Relaxed structures from a DFT study of the reaction S (adatom) + Si (top layer) → S (top layer) + Si (adatom) (an adatom's exchange into the top layer) on clean Si(001)-2×1, strained by +1.5% in its plane

They can include metastable forms and reference structures, such as a clean host or a free molecule. Learned potentials proposed many of the starting structures, and made any amorphous part.

A slab (H32SSi112), relaxed in r2SCAN+rVV10 with the first 64 atoms held:
145
Lattice="15.6054 0 0 0 15.6054 0 0 0 22.5" pbc="T T F"
H 1.951 0.807 6
H 5.852 0.807 6
H 9.753 0.807 6
H 13.655 0.807 6
H 1.951 3.094 6
H 5.852 3.094 6
H 9.753 3.094 6
H 13.655 3.094 6
H 1.951 4.708 6
H 5.852 4.708 6
H 9.753 4.708 6
H 13.655 4.708 6
H 1.951 6.996 6
H 5.852 6.996 6
H 9.753 6.996 6
H 13.655 6.996 6
H 1.951 8.61 6
H 5.852 8.61 6
H 9.753 8.61 6
H 13.655 8.61 6
H 1.951 10.897 6
H 5.852 10.897 6
H 9.753 10.897 6
H 13.655 10.897 6
H 1.951 12.511 6
H 5.852 12.511 6
H 9.753 12.511 6
H 13.655 12.511 6
H 1.951 14.798 6
H 5.852 14.798 6
H 9.753 14.798 6
H 13.655 14.798 6
Si 1.951 1.951 6.955
Si 5.852 1.951 6.955
Si 9.753 1.951 6.955
Si 13.655 1.951 6.955
Si 1.951 5.852 6.955
Si 5.852 5.852 6.955
Si 9.753 5.852 6.955
Si 13.655 5.852 6.955
Si 1.951 9.753 6.955
Si 5.852 9.753 6.955
Si 9.753 9.753 6.955
Si 13.655 9.753 6.955
Si 1.951 13.655 6.955
Si 5.852 13.655 6.955
Si 9.753 13.655 6.955
Si 13.655 13.655 6.955
Si 0 1.951 8.3
Si 3.901 1.951 8.3
Si 7.803 1.951 8.3
Si 11.704 1.951 8.3
Si 0 5.852 8.3
Si 3.901 5.852 8.3
Si 7.803 5.852 8.3
Si 11.704 5.852 8.3
Si 0 9.753 8.3
Si 3.901 9.753 8.3
Si 7.803 9.753 8.3
Si 11.704 9.753 8.3
Si 0 13.655 8.3
Si 3.901 13.655 8.3
Si 7.803 13.655 8.3
Si 11.704 13.655 8.3
Si 3.943 0.01 9.622
Si 7.792 0 9.648
Si 11.75 0.001 9.644
Si 15.582 0.003 9.641
Si 3.918 3.905 9.646
Si 15.534 3.896 9.647
Si 3.979 7.81 9.647
Si 15.599 7.799 9.64
Si 3.906 11.696 9.629
Si 7.728 11.702 9.622
Si 11.73 11.698 9.631
Si 15.562 11.699 9.615
Si 7.761 3.895 9.66
Si 11.716 3.896 9.657
Si 7.805 7.812 9.663
Si 11.749 7.812 9.657
Si 9.716 11.681 10.836
Si 1.973 0.001 10.877
Si 1.915 3.903 10.879
Si 9.74 3.879 10.94
Si 1.994 7.801 10.879
Si 1.918 11.699 10.877
Si 9.782 15.571 10.916
Si 5.852 0.036 11.045
Si 9.782 7.852 10.952
Si 13.663 11.68 11.039
Si 5.83 3.928 11.092
Si 13.613 3.881 11.113
Si 5.9 7.836 11.11
Si 13.689 7.785 11.073
Si 5.807 11.694 11.056
Si 13.67 15.601 11.079
Si 1.936 1.951 12.182
Si 1.955 5.852 12.189
Si 9.762 5.866 12.215
Si 1.968 9.75 12.189
Si 9.738 13.581 12.159
Si 1.936 13.653 12.18
Si 9.739 1.901 12.259
Si 9.757 9.836 12.269
Si 13.698 9.74 12.44
Si 13.687 13.623 12.417
Si 5.754 13.674 12.365
Si 13.63 1.915 12.524
Si 5.824 1.972 12.476
Si 13.659 5.846 12.491
Si 5.862 5.881 12.499
Si 5.895 9.798 12.524
Si 7.819 13.68 13.514
Si 11.628 13.453 13.578
Si 3.765 1.856 13.708
Si 0.109 2.046 13.72
Si 7.884 2.108 13.723
Si 0.122 5.75 13.716
Si 7.934 5.851 13.727
Si 3.789 5.967 13.722
Si 11.6 5.967 13.728
Si 3.805 9.666 13.714
Si 11.654 9.814 13.661
Si 0.13 9.857 13.705
Si 0.106 13.54 13.707
Si 3.769 13.767 13.694
Si 11.562 1.78 13.823
Si 7.943 10.035 13.844
Si 2.9 3.914 14.441
Si 1.003 7.806 14.44
Si 8.818 7.94 14.435
Si 2.907 11.711 14.432
Si 0.99 15.595 14.433
Si 10.697 3.888 14.479
Si 8.361 0.016 14.684
S 11.668 11.664 14.857
Si 10.896 15.266 14.943
Si 11.044 7.916 15.008
Si 3.221 0.001 15.121
Si 0.671 3.9 15.13
Si 8.478 3.964 15.086
Si 3.232 7.818 15.128
Si 0.676 11.702 15.126
Si 7.804 12.094 15.275
Si 9.198 13.993 16.028

A slab (H32SSi112), relaxed in r2SCAN+rVV10 with the first 64 atoms held:
145
Lattice="15.6054 0 0 0 15.6054 0 0 0 22.5" pbc="T T F"
H 1.951 0.807 6
H 5.852 0.807 6
H 9.753 0.807 6
H 13.655 0.807 6
H 1.951 3.094 6
H 5.852 3.094 6
H 9.753 3.094 6
H 13.655 3.094 6
H 1.951 4.708 6
H 5.852 4.708 6
H 9.753 4.708 6
H 13.655 4.708 6
H 1.951 6.996 6
H 5.852 6.996 6
H 9.753 6.996 6
H 13.655 6.996 6
H 1.951 8.61 6
H 5.852 8.61 6
H 9.753 8.61 6
H 13.655 8.61 6
H 1.951 10.897 6
H 5.852 10.897 6
H 9.753 10.897 6
H 13.655 10.897 6
H 1.951 12.511 6
H 5.852 12.511 6
H 9.753 12.511 6
H 13.655 12.511 6
H 1.951 14.798 6
H 5.852 14.798 6
H 9.753 14.798 6
H 13.655 14.798 6
Si 1.951 1.951 6.955
Si 5.852 1.951 6.955
Si 9.753 1.951 6.955
Si 13.655 1.951 6.955
Si 1.951 5.852 6.955
Si 5.852 5.852 6.955
Si 9.753 5.852 6.955
Si 13.655 5.852 6.955
Si 1.951 9.753 6.955
Si 5.852 9.753 6.955
Si 9.753 9.753 6.955
Si 13.655 9.753 6.955
Si 1.951 13.655 6.955
Si 5.852 13.655 6.955
Si 9.753 13.655 6.955
Si 13.655 13.655 6.955
Si 0 1.951 8.3
Si 3.901 1.951 8.3
Si 7.803 1.951 8.3
Si 11.704 1.951 8.3
Si 0 5.852 8.3
Si 3.901 5.852 8.3
Si 7.803 5.852 8.3
Si 11.704 5.852 8.3
Si 0 9.753 8.3
Si 3.901 9.753 8.3
Si 7.803 9.753 8.3
Si 11.704 9.753 8.3
Si 0 13.655 8.3
Si 3.901 13.655 8.3
Si 7.803 13.655 8.3
Si 11.704 13.655 8.3
Si 3.947 0 9.646
Si 7.781 0.001 9.64
Si 11.73 0.009 9.62
Si 7.76 3.903 9.634
Si 7.779 7.8 9.65
Si 3.934 11.705 9.64
Si 7.748 11.7 9.612
Si 11.721 11.694 9.616
Si 15.589 11.712 9.643
Si 15.577 15.603 9.635
Si 3.909 3.893 9.656
Si 11.733 3.898 9.65
Si 15.555 3.893 9.651
Si 3.933 7.81 9.666
Si 11.766 7.809 9.653
Si 15.591 7.809 9.659
Si 9.725 11.7 10.839
Si 9.769 0.002 10.891
Si 1.918 3.878 10.928
Si 9.737 3.903 10.89
Si 1.953 7.836 10.949
Si 9.778 7.803 10.892
Si 1.968 11.713 10.918
Si 1.959 15.594 10.89
Si 13.635 0.027 11.036
Si 13.637 11.68 11.023
Si 5.845 3.906 11.067
Si 13.641 3.893 11.107
Si 5.869 7.808 11.098
Si 13.684 7.823 11.115
Si 5.858 11.687 11.058
Si 5.876 15.595 11.081
Si 9.745 13.629 12.147
Si 1.886 1.902 12.231
Si 9.763 1.952 12.198
Si 1.924 5.852 12.22
Si 9.764 5.853 12.2
Si 9.741 9.776 12.157
Si 2.018 13.674 12.226
Si 1.964 9.794 12.273
Si 13.582 13.644 12.33
Si 5.927 13.627 12.446
Si 13.657 1.927 12.505
Si 5.906 1.956 12.451
Si 5.874 5.839 12.481
Si 13.659 5.856 12.496
Si 5.871 9.765 12.486
Si 13.684 9.808 12.512
Si 0.013 13.649 13.477
Si 11.55 9.747 13.619
Si 11.552 13.669 13.606
Si 11.595 1.819 13.722
Si 3.843 1.91 13.66
Si 7.943 2.048 13.73
Si 0.105 5.746 13.738
Si 7.936 5.753 13.727
Si 3.799 5.882 13.693
Si 11.599 5.977 13.725
Si 3.815 9.83 13.726
Si 7.949 9.886 13.707
Si 3.916 13.458 13.717
Si 7.968 13.514 13.705
Si 0.096 1.909 13.796
Si 0.127 9.938 13.815
Si 2.818 3.871 14.431
Si 8.803 7.83 14.399
Si 3.024 15.47 14.387
Si 8.814 15.576 14.393
Si 10.731 3.898 14.466
Si 0.928 7.827 14.475
S 11.086 11.711 14.745
Si 3.158 7.834 14.815
Si 1.006 11.909 14.924
Si 0.714 15.456 14.891
Si 11.023 7.894 15.043
Si 11.035 15.51 15.046
Si 0.615 3.85 15.099
Si 8.504 3.902 15.122
Si 3.384 11.679 15.156
Si 8.682 11.7 15.184
Si 15.201 13.567 15.836

A slab (H32SSi112), relaxed in r2SCAN+rVV10 with the first 64 atoms held:
145
Lattice="15.6054 0 0 0 15.6054 0 0 0 22.5" pbc="T T F"
H 1.951 0.807 6
H 5.852 0.807 6
H 9.753 0.807 6
H 13.655 0.807 6
H 1.951 3.094 6
H 5.852 3.094 6
H 9.753 3.094 6
H 13.655 3.094 6
H 1.951 4.708 6
H 5.852 4.708 6
H 9.753 4.708 6
H 13.655 4.708 6
H 1.951 6.996 6
H 5.852 6.996 6
H 9.753 6.996 6
H 13.655 6.996 6
H 1.951 8.61 6
H 5.852 8.61 6
H 9.753 8.61 6
H 13.655 8.61 6
H 1.951 10.897 6
H 5.852 10.897 6
H 9.753 10.897 6
H 13.655 10.897 6
H 1.951 12.511 6
H 5.852 12.511 6
H 9.753 12.511 6
H 13.655 12.511 6
H 1.951 14.798 6
H 5.852 14.798 6
H 9.753 14.798 6
H 13.655 14.798 6
Si 1.951 1.951 6.955
Si 5.852 1.951 6.955
Si 9.753 1.951 6.955
Si 13.655 1.951 6.955
Si 1.951 5.852 6.955
Si 5.852 5.852 6.955
Si 9.753 5.852 6.955
Si 13.655 5.852 6.955
Si 1.951 9.753 6.955
Si 5.852 9.753 6.955
Si 9.753 9.753 6.955
Si 13.655 9.753 6.955
Si 1.951 13.655 6.955
Si 5.852 13.655 6.955
Si 9.753 13.655 6.955
Si 13.655 13.655 6.955
Si 0 1.951 8.3
Si 3.901 1.951 8.3
Si 7.803 1.951 8.3
Si 11.704 1.951 8.3
Si 0 5.852 8.3
Si 3.901 5.852 8.3
Si 7.803 5.852 8.3
Si 11.704 5.852 8.3
Si 0 9.753 8.3
Si 3.901 9.753 8.3
Si 7.803 9.753 8.3
Si 11.704 9.753 8.3
Si 0 13.655 8.3
Si 3.901 13.655 8.3
Si 7.803 13.655 8.3
Si 11.704 13.655 8.3
Si 3.947 -0.001 9.644
Si 7.781 0.001 9.64
Si 11.73 0.009 9.619
Si 7.762 3.902 9.632
Si 7.778 7.801 9.649
Si 3.937 11.705 9.638
Si 7.751 11.701 9.611
Si 11.724 11.694 9.617
Si 15.59 11.712 9.646
Si 15.574 15.603 9.635
Si 3.909 3.893 9.655
Si 11.735 3.899 9.652
Si 15.558 3.894 9.656
Si 3.928 7.81 9.666
Si 11.765 7.809 9.653
Si 15.585 7.808 9.658
Si 9.727 11.7 10.839
Si 9.769 0.001 10.889
Si 1.923 3.882 10.935
Si 9.738 3.903 10.888
Si 1.946 7.836 10.947
Si 9.777 7.804 10.891
Si 1.975 11.708 10.918
Si 1.958 15.592 10.886
Si 13.633 0.028 11.037
Si 13.639 11.679 11.026
Si 5.846 3.903 11.061
Si 13.642 3.896 11.113
Si 5.865 7.81 11.094
Si 13.679 7.822 11.117
Si 5.861 11.69 11.054
Si 5.875 15.592 11.079
Si 9.745 13.63 12.146
Si 1.886 1.898 12.231
Si 9.761 1.951 12.195
Si 1.919 5.858 12.227
Si 9.76 5.853 12.198
Si 9.741 9.776 12.156
Si 2.019 13.672 12.22
Si 1.952 9.792 12.269
Si 13.582 13.645 12.331
Si 5.905 1.954 12.447
Si 5.925 13.626 12.447
Si 13.653 1.927 12.507
Si 5.88 5.838 12.47
Si 13.659 5.859 12.505
Si 5.874 9.768 12.48
Si 13.683 9.805 12.516
Si 0.014 13.647 13.475
Si 11.548 9.747 13.62
Si 11.551 13.67 13.607
Si 11.59 1.821 13.722
Si 3.845 1.906 13.66
Si 7.939 2.047 13.726
Si 0.11 5.783 13.745
Si 7.933 5.754 13.724
Si 3.812 5.852 13.69
Si 11.593 5.979 13.725
Si 3.817 9.862 13.714
Si 7.948 9.889 13.705
Si 3.911 13.459 13.715
Si 7.968 13.515 13.703
Si 0.093 1.901 13.794
Si 0.13 9.911 13.81
Si 2.817 3.861 14.437
Si 8.797 7.831 14.399
Si 3.017 15.468 14.385
Si 8.811 15.577 14.394
Si 10.717 3.901 14.462
Si 0.802 7.829 14.704
Si 3.08 7.843 14.664
S 11.084 11.711 14.745
Si 0.979 11.896 14.918
Si 0.708 15.452 14.901
Si 11.017 7.894 15.044
Si 11.032 15.511 15.047
Si 0.617 3.856 15.07
Si 8.49 3.902 15.122
Si 3.364 11.689 15.165
Si 8.681 11.702 15.183
Si 15.188 13.563 15.835
